Relaxed structures: Immm V3B4(001) on R32 Ni3Se2(10-11)

2 cells of V3B4(001) on 1 of Ni3Se2(10-11), with [1-10] along [1-10-1]; the film is strained by −0.7% and −1.4% in the plane and +0.5% along its normal. The learned potential PET-MAD placed the film on the substrate, for up to three pairs of terminations. DFT then relaxed up to 6 Å on each side of the interface, with the rest of the substrate held and the rest of the film rigid, and the same atoms of each slab alone.

The interface (16 B, 9 Ni, 6 Se and 12 V atoms), relaxed in r2SCAN+rVV10:
43
Lattice="4.1899 0 0 -0.0483 4.1897 0 0 0 38.4" pbc="T T F"
Se 0.953 0.864 7.306
Ni 0.007 2.937 7.616
Ni 3.053 0.894 8.453
Ni 0.927 4.16 9.546
Se 2.983 3.002 9.571
Se 1.015 1.037 11.596
Ni 4.098 3.101 11.624
Ni 3.093 0.988 12.666
Se 3.043 3.074 13.739
Ni 0.955 4.144 13.689
Se 1.062 1.02 15.789
Ni -0.012 3.12 15.808
Ni 3.147 0.982 16.945
Se 3.055 3.011 17.822
Ni 1.047 0.112 18.12
V 3.029 0.229 19.741
V 0.859 2.245 19.705
B 0.932 0.173 20.337
B 2.979 2.28 20.466
B 1.928 1.229 21.314
B 4.034 3.332 21.297
V 4.041 1.228 22.192
V 1.927 3.324 22.189
B 4.023 3.324 23.044
B 1.945 1.227 23.05
B 0.913 0.178 23.989
B 2.985 2.276 23.98
V 3.009 0.18 24.661
V 0.89 2.275 24.661
V 0.913 0.181 26.299
V 2.984 2.276 26.299
B 3.009 0.18 26.981
B 0.889 2.275 26.981
B 4.043 1.227 27.916
B 1.924 3.322 27.916
V 1.949 1.227 28.747
V 4.02 3.322 28.747
B 4.044 1.227 29.649
B 1.925 3.322 29.649
B 3.01 0.179 30.618
B 0.891 2.274 30.618
V 0.915 0.181 31.149
V 2.986 2.276 31.149

The slab of R32 Ni3Se2(10-11) alone (9 Ni and 6 Se atoms), relaxed in r2SCAN+rVV10:
15
Lattice="4.1899 0 0 -0.0483 4.1897 0 0 0 24" pbc="T T F"
Se 0.953 0.864 6.637
Ni 0.007 2.937 6.947
Ni 3.053 0.894 7.784
Se 2.983 3.002 8.902
Ni 0.927 4.16 8.877
Se 1.015 1.037 10.927
Ni 4.098 3.101 10.955
Ni 3.093 0.988 11.997
Ni 0.945 4.156 13.039
Se 3.032 3.073 13.071
Se 1.093 1.078 15.095
Ni 4.12 3.122 15.136
Ni 3.203 1.027 16.214
Ni 1.119 4.073 17.062
Se 3.211 3.121 17.348

The strained slab of Immm V3B4(001) alone (16 B and 12 V atoms), relaxed in r2SCAN+rVV10:
28
Lattice="4.1899 0 0 -0.0483 4.1897 0 0 0 25.6" pbc="T T F"
V 3.026 0.137 7.094
V 0.907 2.232 7.094
B 0.931 0.137 7.684
B 3.002 2.232 7.684
B 1.966 1.185 8.617
B 4.037 3.28 8.617
V 4.062 1.185 9.517
V 1.942 3.279 9.517
B 1.966 1.185 10.363
B 4.037 3.279 10.363
B 0.931 0.137 11.3
B 3.002 2.232 11.3
V 3.026 0.137 11.978
V 0.907 2.232 11.978
V 0.93 0.138 13.617
V 3.001 2.232 13.617
B 3.026 0.137 14.299
B 0.907 2.232 14.299
B 4.061 1.184 15.233
B 1.942 3.279 15.233
V 1.967 1.184 16.064
V 4.037 3.279 16.064
B 4.062 1.184 16.966
B 1.942 3.279 16.966
B 3.027 0.136 17.936
B 0.908 2.231 17.936
V 0.932 0.138 18.466
V 3.003 2.233 18.466
